Relaxed point defects in In2SnO5 (Pnma)

Each is one defect in a periodic cell, named by the atoms that it adds and removes. Nearby atoms may have rearranged, and its site needn't be the most stable one. Unless it was free, the lattice is the bulk crystal's, which may come from another functional.

Ta in place of one Sn atom (In32O80Sn15Ta, charge +1), loosely relaxed in r2SCAN:
128
Lattice="7.239 -7.3509 0 7.239 7.3509 0 0 0 15.129" pbc="T T T"
O 8.271 -4.585 0.109
O 1.031 -0.933 0.109
O 8.281 -0.911 0.123
O 8.281 2.747 0.122
O 11.397 -0.918 0.629
O 11.397 2.753 0.629
O 4.097 -0.92 0.669
O 4.097 2.756 0.669
Sn 4.501 -2.758 1.098
Sn 11.74 -2.757 1.099
Sn 4.496 0.918 1.101
Sn 11.746 0.918 1.115
In 7.911 -6.435 1.388
In 7.901 -2.745 1.388
In 7.898 0.917 1.399
In 7.902 4.579 1.39
O 2.796 -2.778 2.31
O 10.034 -2.737 2.31
O 2.791 0.919 2.325
O 10.04 0.919 2.317
O 5.797 -2.738 2.626
O 5.813 0.919 2.613
O 13.062 0.92 2.634
O 5.798 4.577 2.626
O 7.885 -4.577 2.77
O 7.886 -0.915 2.788
O 7.885 2.754 2.789
O 7.887 6.415 2.772
In 9.799 -4.567 3.578
In 2.566 -0.945 3.578
In 9.791 -0.911 3.621
In 9.791 2.752 3.621
In 6.163 -4.579 3.923
In 6.149 -0.913 3.93
In 13.402 -0.929 3.924
In 6.148 2.755 3.93
O 11.516 -0.92 4.791
O 4.242 -0.847 4.813
O 4.239 2.685 4.812
O 11.516 2.759 4.791
O 1.965 0.919 4.868
O 9.446 -2.756 4.958
O 9.46 0.919 4.968
O 9.448 4.596 4.958
O 6.449 0.92 5.244
O 6.425 -6.431 5.291
O 6.404 -2.75 5.262
O 6.404 4.59 5.262
In 4.27 -2.76 6.174
In 11.509 -2.754 6.173
In 11.503 0.918 6.169
In 4.448 0.918 6.263
Ta 8.142 -6.432 6.4
Sn 8.112 -2.752 6.456
Sn 8.132 0.919 6.466
Sn 8.113 4.589 6.455
O 7.799 -4.638 6.869
O 7.809 6.476 6.865
O 7.766 -0.915 6.957
O 7.766 2.752 6.956
O 4.661 -4.613 7.456
O 4.659 -0.942 7.468
O 11.899 -0.902 7.457
O 4.661 2.782 7.466
O 2.573 0.925 7.57
O 9.808 -2.764 7.685
O 9.812 0.918 7.703
O 9.809 4.6 7.685
O 6.608 0.918 8.149
O 6.784 -6.434 8.152
O 6.719 -2.785 8.167
O 6.721 4.623 8.164
Sn 6.352 -4.614 8.688
Sn 6.378 -0.938 8.687
Sn 13.589 -0.901 8.692
Sn 6.378 2.776 8.685
In 2.976 -0.944 8.971
In 10.198 -0.914 8.971
In 2.973 2.776 8.967
In 10.2 2.751 8.972
O 8.076 -4.601 9.856
O 8.064 -0.918 9.879
O 8.064 2.751 9.878
O 8.076 6.433 9.855
O 5.042 -4.612 10.186
O 5.047 -0.939 10.185
O 12.279 -0.909 10.188
O 5.047 2.77 10.183
O 2.974 -2.772 10.349
O 10.213 -2.748 10.349
O 2.979 0.914 10.282
O 10.207 0.917 10.359
In 8.315 -2.765 11.202
In 1.087 0.915 11.191
In 8.315 0.915 11.208
In 8.318 4.593 11.202
In 4.687 -2.762 11.528
In 4.686 0.914 11.499
In 11.924 0.914 11.534
In 4.689 4.59 11.528
O 6.586 0.916 12.346
O 6.598 -6.434 12.352
O 6.592 -2.766 12.354
O 6.595 4.598 12.355
O 8.678 -4.605 12.498
O 1.437 -0.915 12.498
O 8.657 -0.924 12.522
O 8.657 2.756 12.522
O 4.444 -0.91 12.821
O 11.685 -0.923 12.821
O 4.445 2.741 12.821
O 11.684 2.755 12.821
In 6.573 -4.596 13.743
In 6.583 -0.916 13.732
In 6.583 2.751 13.733
In 6.573 6.433 13.742
Sn 2.736 -0.921 14.024
Sn 9.98 -0.919 14.028
Sn 2.737 2.754 14.024
Sn 9.98 2.752 14.028
O 3.109 -2.76 14.486
O 10.35 -2.758 14.485
O 3.079 0.917 14.512
O 10.353 0.917 14.492
O 6.202 -2.741 15.016
O 6.192 0.917 15.012
O 13.448 0.918 15.022
O 6.202 4.577 15.017

Ta in place of one Sn atom (In32O80Sn15Ta, charge +1), loosely relaxed in HSE06:
128
Lattice="7.239 -7.3509 0 7.239 7.3509 0 0 0 15.129" pbc="T T T"
O 8.27 -4.585 0.107
O 1.031 -0.935 0.107
O 8.281 -0.913 0.123
O 8.28 2.743 0.123
O 11.398 -0.919 0.632
O 11.399 2.754 0.632
O 4.104 -0.919 0.666
O 4.104 2.756 0.665
Sn 4.498 -2.756 1.095
Sn 11.736 -2.759 1.096
Sn 4.493 0.919 1.099
Sn 11.742 0.917 1.112
In 7.906 -6.436 1.388
In 7.897 -2.745 1.388
In 7.894 0.915 1.402
In 7.895 4.576 1.387
O 2.791 -2.781 2.31
O 10.03 -2.745 2.312
O 2.785 0.912 2.322
O 10.037 0.912 2.319
O 5.793 -2.742 2.617
O 5.808 0.918 2.604
O 13.057 0.917 2.623
O 5.792 4.577 2.618
O 7.883 -4.579 2.773
O 7.881 -0.921 2.796
O 7.881 2.747 2.796
O 7.881 6.405 2.772
In 9.796 -4.572 3.583
In 2.553 -0.951 3.582
In 9.785 -0.917 3.625
In 9.785 2.746 3.624
In 6.158 -4.585 3.921
In 6.138 -0.918 3.927
In 13.399 -0.936 3.923
In 6.137 2.749 3.926
O 4.235 -0.851 4.803
O 11.513 -0.928 4.785
O 4.236 2.677 4.803
O 11.512 2.753 4.784
O 1.953 0.915 4.876
O 9.44 -2.758 4.968
O 9.453 0.918 4.98
O 9.441 4.592 4.968
O 6.443 0.913 5.248
O 6.424 -6.438 5.295
O 6.402 -2.756 5.263
O 6.403 4.581 5.263
In 4.265 -2.762 6.17
In 11.505 -2.759 6.171
In 11.501 0.915 6.168
In 4.441 0.916 6.263
Ta 8.137 -6.435 6.398
Sn 8.109 -2.751 6.46
Sn 8.128 0.917 6.472
Sn 8.11 4.585 6.46
O 7.799 -4.638 6.865
O 7.807 6.472 6.863
O 7.77 -0.915 6.959
O 7.77 2.75 6.959
O 4.66 -4.614 7.456
O 4.658 -0.948 7.468
O 11.899 -0.906 7.457
O 4.662 2.781 7.466
O 2.566 0.926 7.563
O 9.809 -2.763 7.684
O 9.814 0.92 7.703
O 9.811 4.602 7.685
O 6.606 0.919 8.149
O 6.782 -6.436 8.151
O 6.721 -2.786 8.169
O 6.722 4.622 8.167
Sn 6.354 -4.613 8.685
Sn 6.382 -0.935 8.681
Sn 6.382 2.773 8.682
Sn 6.354 6.446 8.688
In 2.978 -0.939 8.969
In 10.201 -0.912 8.972
In 2.98 2.779 8.967
In 10.202 2.751 8.973
O 8.079 -4.595 9.854
O 8.067 -0.911 9.878
O 8.068 2.759 9.879
O 8.078 6.44 9.856
O 5.047 -4.61 10.176
O 5.051 -0.939 10.173
O 12.286 -0.906 10.178
O 5.052 2.775 10.174
O 2.985 0.922 10.291
O 2.976 -2.765 10.354
O 10.215 -2.741 10.353
O 10.212 0.923 10.366
In 8.324 -2.759 11.204
In 1.093 0.921 11.192
In 8.322 0.921 11.21
In 8.321 4.598 11.205
In 4.694 -2.755 11.524
In 4.699 0.921 11.495
In 11.933 0.92 11.53
In 4.691 4.597 11.524
O 6.603 -6.428 12.347
O 6.593 0.922 12.342
O 6.595 4.606 12.35
O 6.597 -2.762 12.35
O 8.684 -4.603 12.507
O 1.444 -0.912 12.507
O 8.662 -0.922 12.533
O 8.664 2.758 12.533
O 4.447 -0.904 12.819
O 11.689 -0.915 12.823
O 4.448 2.75 12.82
O 11.689 2.762 12.822
In 6.578 -4.596 13.744
In 6.586 -0.912 13.732
In 6.586 2.753 13.733
In 6.578 6.436 13.742
Sn 2.741 -0.919 14.028
Sn 9.984 -0.917 14.033
Sn 2.741 2.755 14.028
Sn 9.984 2.753 14.034
O 3.107 -2.758 14.488
O 10.347 -2.757 14.487
O 3.08 0.919 14.51
O 10.349 0.918 14.495
O 6.203 -2.738 15.017
O 6.194 0.92 15.014
O 13.449 0.92 15.024
O 6.201 4.578 15.016

Ta in place of one Sn atom (In32O80Sn15Ta, atomic moments summing to 0.7 μB), loosely relaxed in HSE06:
128
Lattice="7.239 -7.3509 0 7.239 7.3509 0 0 0 15.129" pbc="T T T"
O 8.272 -4.585 0.108
O 1.032 -0.93 0.107
O 8.281 -0.913 0.12
O 8.28 2.748 0.12
O 11.4 -0.916 0.628
O 11.397 2.754 0.631
O 4.107 -0.918 0.662
O 4.108 2.758 0.661
Sn 4.498 -2.757 1.095
Sn 11.736 -2.756 1.095
Sn 4.492 0.921 1.099
Sn 11.743 0.92 1.113
In 7.906 -6.433 1.39
In 7.899 -2.744 1.387
In 7.895 0.918 1.398
In 7.899 4.58 1.387
O 2.794 -2.779 2.31
O 10.033 -2.744 2.311
O 2.788 0.913 2.324
O 10.038 0.913 2.316
O 5.794 -2.738 2.618
O 5.807 0.919 2.604
O 13.056 0.919 2.627
O 5.793 4.576 2.618
O 7.883 -4.578 2.774
O 7.883 -0.919 2.791
O 7.882 2.75 2.791
O 7.882 6.411 2.774
In 9.793 -4.57 3.583
In 2.554 -0.95 3.582
In 9.786 -0.914 3.621
In 9.786 2.748 3.62
In 6.158 -4.583 3.921
In 6.143 -0.916 3.925
In 13.399 -0.936 3.923
In 6.142 2.749 3.925
O 4.238 -0.851 4.807
O 11.514 -0.924 4.786
O 4.235 2.679 4.808
O 11.513 2.754 4.786
O 1.946 0.915 4.875
O 9.444 -2.753 4.967
O 9.456 0.92 4.974
O 9.442 4.593 4.967
O 6.449 0.915 5.241
O 6.426 -6.435 5.292
O 6.404 -2.753 5.264
O 6.403 4.58 5.264
In 4.264 -2.761 6.174
In 11.505 -2.754 6.174
In 11.502 0.918 6.172
In 4.461 0.916 6.277
Ta 8.134 -6.435 6.406
Sn 8.11 -2.751 6.46
Sn 8.128 0.919 6.463
Sn 8.109 4.588 6.459
O 7.813 -4.64 6.864
O 7.803 6.474 6.867
O 7.774 -0.913 6.965
O 7.774 2.749 6.965
O 4.661 -4.611 7.46
O 4.657 -0.955 7.472
O 11.9 -0.901 7.459
O 4.656 2.79 7.47
O 2.573 0.917 7.562
O 9.807 -2.757 7.683
O 9.811 0.921 7.701
O 9.806 4.6 7.683
O 6.776 -6.43 8.147
O 6.569 0.92 8.121
O 6.734 -2.784 8.173
O 6.729 4.622 8.174
Sn 6.354 -4.61 8.687
Sn 6.381 -0.935 8.683
Sn 6.379 2.775 8.684
Sn 6.356 6.45 8.684
In 2.973 -0.941 8.97
In 10.201 -0.908 8.971
In 2.976 2.786 8.97
In 10.199 2.753 8.971
O 8.078 -4.594 9.856
O 8.062 -0.899 9.878
O 8.062 2.75 9.878
O 8.076 6.444 9.856
O 5.048 -4.607 10.18
O 5.052 -0.936 10.177
O 12.288 -0.903 10.178
O 5.052 2.775 10.177
O 2.984 0.925 10.286
O 2.975 -2.765 10.353
O 10.215 -2.734 10.354
O 10.213 0.926 10.364
In 8.323 -2.754 11.205
In 1.094 0.924 11.194
In 8.324 0.924 11.217
In 8.321 4.602 11.204
In 4.692 -2.752 11.528
In 4.693 0.924 11.498
In 11.931 0.923 11.533
In 4.693 4.6 11.526
O 6.602 -6.426 12.348
O 6.59 0.924 12.346
O 6.597 4.606 12.35
O 6.597 -2.757 12.35
O 8.682 -4.599 12.507
O 1.443 -0.909 12.507
O 8.663 -0.918 12.531
O 8.664 2.761 12.531
O 4.446 -0.901 12.821
O 11.688 -0.911 12.822
O 4.446 2.754 12.821
O 11.688 2.765 12.823
In 6.576 -4.592 13.744
In 6.584 -0.911 13.734
In 6.583 2.756 13.735
In 6.575 6.437 13.742
Sn 2.74 -0.917 14.027
Sn 9.983 -0.915 14.032
Sn 2.741 2.759 14.027
Sn 9.984 2.757 14.032
O 3.105 -2.755 14.491
O 10.347 -2.753 14.488
O 3.081 0.921 14.51
O 10.347 0.92 14.497
O 6.202 -2.738 15.019
O 6.194 0.923 15.016
O 13.448 0.923 15.025
O 6.202 4.584 15.019

Sb in place of one Sn atom (In32O80SbSn15, charge +1), loosely relaxed in r2SCAN:
128
Lattice="7.239 -7.3509 0 7.239 7.3509 0 0 0 15.129" pbc="T T T"
O 8.275 -4.587 0.118
O 1.035 -0.929 0.118
O 8.278 -0.912 0.12
O 8.278 2.748 0.12
O 4.124 -0.919 0.648
O 11.398 -0.918 0.63
O 4.124 2.755 0.649
O 11.399 2.753 0.63
Sn 4.503 -2.757 1.1
Sn 11.742 -2.757 1.1
Sn 4.496 0.918 1.112
Sn 11.752 0.918 1.117
In 7.917 -6.434 1.39
In 7.909 -2.746 1.385
In 7.902 0.917 1.395
In 7.908 4.58 1.386
O 2.802 -2.771 2.313
O 10.041 -2.743 2.313
O 2.8 0.919 2.349
O 10.046 0.92 2.317
O 5.815 -2.748 2.617
O 5.819 0.92 2.614
O 13.064 0.92 2.641
O 5.814 4.586 2.617
O 7.9 -4.587 2.778
O 7.895 -0.916 2.785
O 7.894 2.754 2.786
O 7.9 6.424 2.779
In 9.799 -4.569 3.605
In 2.563 -0.944 3.605
In 9.801 -0.906 3.617
In 9.8 2.747 3.618
In 6.176 -4.573 3.919
In 6.164 -0.912 3.931
In 13.412 -0.937 3.92
In 6.162 2.752 3.931
O 4.261 -0.897 4.795
O 11.53 -0.895 4.792
O 4.259 2.731 4.795
O 11.531 2.734 4.791
O 9.461 -2.742 4.951
O 2.109 0.916 4.989
O 9.444 0.919 4.963
O 9.46 4.581 4.951
O 6.499 -6.431 5.285
O 6.417 -2.756 5.252
O 6.416 0.919 5.252
O 6.416 4.594 5.251
In 4.289 -2.763 6.175
In 11.528 -2.755 6.175
In 4.315 0.916 6.183
In 11.493 0.92 6.175
Sn 8.127 -2.749 6.441
Sn 8.126 4.584 6.44
Sb 8.105 -6.434 6.475
Sn 8.112 0.919 6.459
O 7.816 -4.62 6.89
O 7.76 -0.919 6.943
O 7.756 2.755 6.941
O 7.809 6.454 6.887
O 4.666 -4.615 7.452
O 4.638 -0.91 7.457
O 11.904 -0.897 7.451
O 4.635 2.74 7.457
O 2.5 0.914 7.641
O 9.82 -2.75 7.68
O 9.808 0.92 7.692
O 9.818 4.586 7.679
O 6.772 -6.433 8.113
O 6.706 -2.78 8.146
O 6.702 4.614 8.146
O 6.681 0.917 8.193
Sn 6.355 -4.606 8.683
Sn 6.362 -0.936 8.671
Sn 6.36 2.77 8.671
Sn 6.355 6.442 8.681
In 2.963 -0.944 8.971
In 10.189 -0.911 8.965
In 2.959 2.78 8.972
In 10.189 2.75 8.965
O 8.062 -4.603 9.861
O 8.055 -0.93 9.875
O 8.055 2.763 9.874
O 8.062 6.436 9.859
O 5.041 -4.615 10.179
O 5.036 -0.942 10.175
O 12.279 -0.902 10.178
O 5.034 2.773 10.174
O 2.965 -2.769 10.348
O 10.205 -2.747 10.348
O 2.968 0.916 10.303
O 10.2 0.918 10.352
In 8.308 -2.756 11.204
In 1.078 0.915 11.201
In 8.3 0.916 11.195
In 8.307 4.586 11.202
In 4.684 -2.761 11.521
In 4.681 0.914 11.497
In 11.919 0.915 11.529
In 4.685 4.592 11.521
O 6.577 0.917 12.344
O 6.589 -6.434 12.355
O 6.585 -2.762 12.353
O 6.585 4.596 12.353
O 8.668 -4.6 12.506
O 1.429 -0.918 12.506
O 8.656 -0.92 12.519
O 8.656 2.753 12.518
O 4.437 -0.913 12.816
O 11.68 -0.923 12.817
O 4.437 2.745 12.816
O 11.68 2.756 12.818
In 6.574 -4.594 13.744
In 6.575 -0.914 13.736
In 6.575 2.752 13.736
In 6.573 6.432 13.743
Sn 2.737 -0.92 14.026
Sn 9.978 -0.917 14.026
Sn 2.738 2.754 14.025
Sn 9.978 2.752 14.026
O 3.096 -2.76 14.498
O 10.336 -2.756 14.497
O 3.071 0.917 14.522
O 10.345 0.918 14.502
O 6.204 -2.747 15.011
O 6.193 0.918 15.012
O 13.451 0.919 15.024
O 6.203 4.584 15.011

Sb in place of one Sn atom (In32O80SbSn15, charge +1), loosely relaxed in HSE06:
128
Lattice="7.239 -7.3509 0 7.239 7.3509 0 0 0 15.129" pbc="T T T"
O 8.274 -4.588 0.116
O 1.034 -0.931 0.115
O 8.278 -0.914 0.121
O 8.278 2.746 0.121
O 4.127 -0.919 0.648
O 11.401 -0.917 0.631
O 4.127 2.755 0.649
O 11.401 2.753 0.63
Sn 4.5 -2.758 1.096
Sn 11.739 -2.758 1.097
Sn 4.494 0.918 1.106
Sn 11.748 0.918 1.112
In 7.914 -6.436 1.391
In 7.905 -2.746 1.385
In 7.898 0.915 1.393
In 7.904 4.578 1.385
O 2.799 -2.779 2.312
O 10.038 -2.746 2.313
O 2.798 0.912 2.348
O 10.043 0.912 2.318
O 5.81 -2.748 2.608
O 5.815 0.917 2.604
O 13.059 0.918 2.631
O 5.809 4.584 2.609
O 7.894 -4.59 2.782
O 7.892 -0.92 2.791
O 7.89 2.747 2.79
O 7.893 6.417 2.781
In 9.793 -4.57 3.605
In 2.551 -0.953 3.604
In 9.795 -0.91 3.623
In 9.793 2.741 3.621
In 6.166 -4.578 3.916
In 6.16 -0.917 3.93
In 13.409 -0.941 3.92
In 6.158 2.745 3.929
O 4.257 -0.902 4.785
O 11.528 -0.899 4.785
O 4.256 2.724 4.786
O 11.524 2.727 4.785
O 9.455 -2.742 4.962
O 2.111 0.913 4.992
O 9.433 0.919 4.973
O 9.453 4.577 4.962
O 6.497 -6.434 5.294
O 6.414 -2.765 5.255
O 6.415 0.911 5.252
O 6.412 4.586 5.254
In 4.281 -2.766 6.173
In 11.52 -2.755 6.173
In 4.316 0.914 6.183
In 11.479 0.916 6.171
Sn 8.125 -2.74 6.447
Sn 8.122 4.574 6.446
Sb 8.11 -6.436 6.467
Sn 8.106 0.917 6.468
O 7.82 -4.615 6.884
O 7.761 -0.916 6.945
O 7.757 2.75 6.944
O 7.81 6.445 6.883
O 4.665 -4.622 7.452
O 4.635 -0.914 7.457
O 11.904 -0.896 7.452
O 4.633 2.74 7.457
O 2.495 0.913 7.641
O 9.821 -2.748 7.681
O 9.808 0.921 7.694
O 9.818 4.588 7.681
O 6.78 -6.434 8.113
O 6.706 -2.777 8.145
O 6.699 4.611 8.145
O 6.678 0.918 8.193
Sn 6.356 -4.599 8.68
Sn 6.367 -0.93 8.666
Sn 6.364 2.764 8.667
Sn 6.354 6.433 8.68
In 2.966 -0.945 8.976
In 10.188 -0.908 8.967
In 10.187 2.749 8.969
In 2.967 2.784 8.976
O 8.063 -4.598 9.859
O 8.056 -0.926 9.876
O 8.054 2.774 9.876
O 8.061 6.444 9.859
O 5.045 -4.616 10.167
O 5.042 -0.943 10.163
O 12.284 -0.898 10.168
O 5.041 2.779 10.165
O 2.979 0.923 10.31
O 2.969 -2.765 10.354
O 10.208 -2.741 10.354
O 10.204 0.923 10.359
In 8.317 -2.749 11.207
In 1.092 0.921 11.206
In 8.309 0.922 11.193
In 8.317 4.59 11.207
In 4.688 -2.755 11.519
In 4.695 0.921 11.494
In 11.923 0.921 11.527
In 4.687 4.598 11.519
O 6.595 -6.428 12.348
O 6.589 -2.758 12.347
O 6.587 0.923 12.338
O 6.588 4.604 12.347
O 8.673 -4.598 12.516
O 1.433 -0.916 12.516
O 8.66 -0.916 12.53
O 8.66 2.753 12.531
O 4.441 -0.905 12.816
O 11.684 -0.915 12.818
O 4.441 2.752 12.816
O 11.684 2.763 12.818
In 6.576 -4.593 13.746
In 6.579 -0.911 13.735
In 6.579 2.752 13.737
In 6.576 6.434 13.744
Sn 2.742 -0.92 14.029
Sn 9.981 -0.916 14.031
Sn 2.742 2.757 14.029
Sn 9.982 2.753 14.031
O 3.096 -2.759 14.497
O 10.335 -2.754 14.497
O 3.068 0.919 14.522
O 10.344 0.919 14.501
O 6.204 -2.743 15.012
O 6.195 0.92 15.011
O 13.453 0.92 15.026
O 6.203 4.584 15.011

Sb in place of one Sn atom (In32O80SbSn15, atomic moments summing to 0.7 μB), loosely relaxed in HSE06:
128
Lattice="7.239 -7.3509 0 7.239 7.3509 0 0 0 15.129" pbc="T T T"
O 8.274 -4.587 0.115
O 1.034 -0.932 0.115
O 8.278 -0.913 0.119
O 8.278 2.746 0.118
O 4.125 -0.919 0.648
O 11.401 -0.918 0.629
O 4.125 2.754 0.648
O 11.401 2.752 0.629
Sn 4.5 -2.758 1.096
Sn 11.739 -2.758 1.097
Sn 4.492 0.917 1.107
Sn 11.748 0.917 1.113
In 7.914 -6.435 1.39
In 7.905 -2.747 1.385
In 7.898 0.916 1.395
In 7.904 4.579 1.385
O 2.799 -2.779 2.31
O 10.038 -2.749 2.312
O 2.797 0.912 2.346
O 10.044 0.912 2.316
O 5.81 -2.748 2.606
O 5.815 0.916 2.604
O 13.059 0.917 2.632
O 5.809 4.582 2.607
O 7.895 -4.591 2.78
O 7.892 -0.92 2.789
O 7.89 2.748 2.789
O 7.895 6.419 2.78
In 9.792 -4.573 3.605
In 2.555 -0.951 3.604
In 9.797 -0.911 3.62
In 9.794 2.741 3.619
In 6.17 -4.577 3.916
In 6.159 -0.918 3.93
In 13.41 -0.944 3.918
In 6.157 2.744 3.93
O 4.257 -0.903 4.787
O 11.529 -0.901 4.786
O 4.254 2.724 4.788
O 11.527 2.727 4.785
O 9.456 -2.742 4.959
O 2.101 0.913 4.997
O 9.438 0.918 4.971
O 9.453 4.579 4.959
O 6.501 -6.435 5.29
O 6.417 -2.763 5.252
O 6.417 0.911 5.251
O 6.415 4.586 5.25
In 4.284 -2.765 6.175
In 11.524 -2.756 6.175
In 4.317 0.914 6.185
In 11.486 0.916 6.176
Sn 8.125 -2.75 6.445
Sn 8.122 4.581 6.444
Sb 8.103 -6.436 6.478
Sn 8.109 0.917 6.464
O 7.817 -4.624 6.889
O 7.761 -0.92 6.944
O 7.759 2.753 6.944
O 7.81 6.453 6.888
O 4.665 -4.62 7.453
O 4.636 -0.911 7.459
O 11.904 -0.896 7.453
O 4.634 2.74 7.459
O 2.498 0.913 7.635
O 9.82 -2.748 7.679
O 9.807 0.92 7.693
O 9.817 4.587 7.679
O 6.776 -6.434 8.116
O 6.704 -2.778 8.147
O 6.7 4.614 8.146
O 6.679 0.919 8.193
Sn 6.358 -4.603 8.679
Sn 6.365 -0.932 8.669
Sn 6.363 2.769 8.669
Sn 6.357 6.439 8.679
In 2.964 -0.945 8.974
In 10.192 -0.91 8.966
In 2.964 2.783 8.973
In 10.191 2.75 8.966
O 8.063 -4.595 9.861
O 8.056 -0.923 9.876
O 8.055 2.771 9.875
O 8.061 6.44 9.86
O 5.046 -4.614 10.17
O 5.041 -0.94 10.167
O 12.284 -0.901 10.17
O 5.04 2.775 10.167
O 2.973 0.923 10.309
O 2.968 -2.765 10.356
O 10.208 -2.741 10.356
O 10.205 0.924 10.358
In 8.313 -2.749 11.205
In 1.084 0.922 11.203
In 8.307 0.922 11.194
In 8.312 4.592 11.205
In 4.691 -2.755 11.52
In 4.689 0.921 11.495
In 11.927 0.921 11.526
In 4.691 4.598 11.52
O 6.589 -2.757 12.35
O 6.583 0.922 12.339
O 6.589 4.602 12.35
O 6.594 -6.429 12.351
O 8.673 -4.598 12.515
O 1.433 -0.915 12.515
O 8.66 -0.915 12.529
O 8.66 2.754 12.529
O 4.439 -0.904 12.818
O 11.683 -0.914 12.819
O 4.44 2.753 12.818
O 11.683 2.763 12.819
In 6.576 -4.593 13.744
In 6.58 -0.912 13.735
In 6.579 2.753 13.736
In 6.576 6.434 13.742
Sn 2.74 -0.918 14.028
Sn 9.981 -0.915 14.03
Sn 2.741 2.757 14.028
Sn 9.982 2.753 14.03
O 3.096 -2.758 14.497
O 10.336 -2.754 14.497
O 3.068 0.919 14.522
O 10.344 0.919 14.502
O 6.204 -2.744 15.013
O 6.194 0.92 15.013
O 13.452 0.921 15.026
O 6.203 4.585 15.013

Nb in place of one Sn atom (In32NbO80Sn15, charge +1), loosely relaxed in r2SCAN:
128
Lattice="7.239 -7.3509 0 7.239 7.3509 0 0 0 15.129" pbc="T T T"
O 8.275 -4.591 0.112
O 1.036 -0.924 0.112
O 8.278 -0.917 0.12
O 8.278 2.754 0.12
O 11.386 -0.916 0.635
O 11.388 2.753 0.633
O 4.111 -0.921 0.659
O 4.112 2.758 0.658
Sn 4.503 -2.759 1.096
Sn 11.741 -2.755 1.097
Sn 4.498 0.919 1.095
Sn 11.746 0.918 1.112
In 7.903 -6.435 1.395
In 7.901 -2.749 1.388
In 7.901 0.917 1.395
In 7.902 4.583 1.389
O 2.8 -2.772 2.31
O 10.037 -2.742 2.31
O 2.794 0.919 2.317
O 10.039 0.921 2.315
O 5.799 -2.741 2.625
O 5.812 0.919 2.607
O 13.068 0.92 2.625
O 5.798 4.578 2.626
O 7.889 -4.574 2.774
O 7.887 -0.918 2.786
O 7.888 2.756 2.787
O 7.89 6.411 2.774
In 9.807 -4.565 3.577
In 2.574 -0.947 3.575
In 9.795 -0.914 3.613
In 9.795 2.756 3.615
In 6.168 -4.584 3.933
In 6.143 -0.916 3.918
In 13.406 -0.926 3.932
In 6.142 2.754 3.917
O 11.514 -0.932 4.787
O 4.244 -0.833 4.821
O 1.937 0.915 4.833
O 4.242 2.671 4.82
O 11.515 2.772 4.789
O 9.441 -2.758 4.964
O 9.479 0.919 4.957
O 9.441 4.599 4.965
O 6.475 0.92 5.215
O 6.396 -6.433 5.283
O 6.409 -2.742 5.268
O 6.407 4.579 5.268
In 4.256 -2.762 6.169
In 11.494 -2.751 6.168
In 11.519 0.917 6.171
In 4.534 0.918 6.329
Nb 0.929 0.917 6.401
Sn 8.143 0.918 6.436
Sn 8.106 -2.743 6.468
Sn 8.105 4.579 6.467
O 7.78 -4.636 6.873
O 7.778 6.471 6.876
O 7.78 -0.898 6.983
O 7.782 2.734 6.985
O 4.659 -4.602 7.458
O 4.651 -1.004 7.472
O 11.898 -0.913 7.459
O 4.649 2.841 7.471
O 2.618 0.916 7.565
O 9.792 -2.757 7.691
O 9.814 0.918 7.697
O 9.792 4.593 7.69
O 6.426 0.918 8.034
O 6.767 -6.433 8.178
O 6.76 -2.779 8.201
O 6.759 4.614 8.203
Sn 6.353 -4.609 8.689
Sn 6.374 -0.931 8.686
Sn 6.371 2.765 8.686
Sn 6.352 6.445 8.689
In 2.979 -0.955 8.976
In 10.196 -0.908 8.966
In 10.195 2.745 8.965
In 2.975 2.788 8.976
O 8.085 -4.602 9.859
O 8.052 -0.875 9.875
O 8.051 2.707 9.875
O 8.085 6.433 9.858
O 5.048 -4.605 10.191
O 5.044 -0.938 10.186
O 12.285 -0.914 10.191
O 5.041 2.769 10.185
O 2.966 -2.786 10.349
O 10.206 -2.732 10.349
O 2.981 0.916 10.284
O 10.214 0.918 10.356
In 8.311 -2.762 11.197
In 1.087 0.915 11.185
In 8.326 0.916 11.229
In 8.31 4.591 11.196
In 4.685 -2.766 11.528
In 4.686 0.915 11.505
In 11.931 0.915 11.527
In 4.684 4.596 11.528
O 6.601 -6.434 12.351
O 6.593 -2.762 12.352
O 6.584 0.917 12.354
O 6.592 4.596 12.352
O 8.675 -4.602 12.501
O 1.435 -0.917 12.501
O 8.662 -0.923 12.517
O 8.662 2.757 12.518
O 4.443 -0.917 12.817
O 11.687 -0.919 12.825
O 4.443 2.75 12.818
O 11.688 2.752 12.825
In 6.579 -4.598 13.74
In 6.578 -0.916 13.734
In 6.578 2.754 13.735
In 6.578 6.436 13.739
Sn 2.737 -0.921 14.024
Sn 9.98 -0.919 14.029
Sn 2.737 2.755 14.023
Sn 9.981 2.754 14.029
O 3.109 -2.758 14.488
O 10.349 -2.758 14.488
O 3.103 0.917 14.493
O 10.337 0.917 14.499
O 6.204 -2.748 15.014
O 6.199 0.918 15.012
O 13.444 0.918 15.018
O 6.204 4.586 15.015
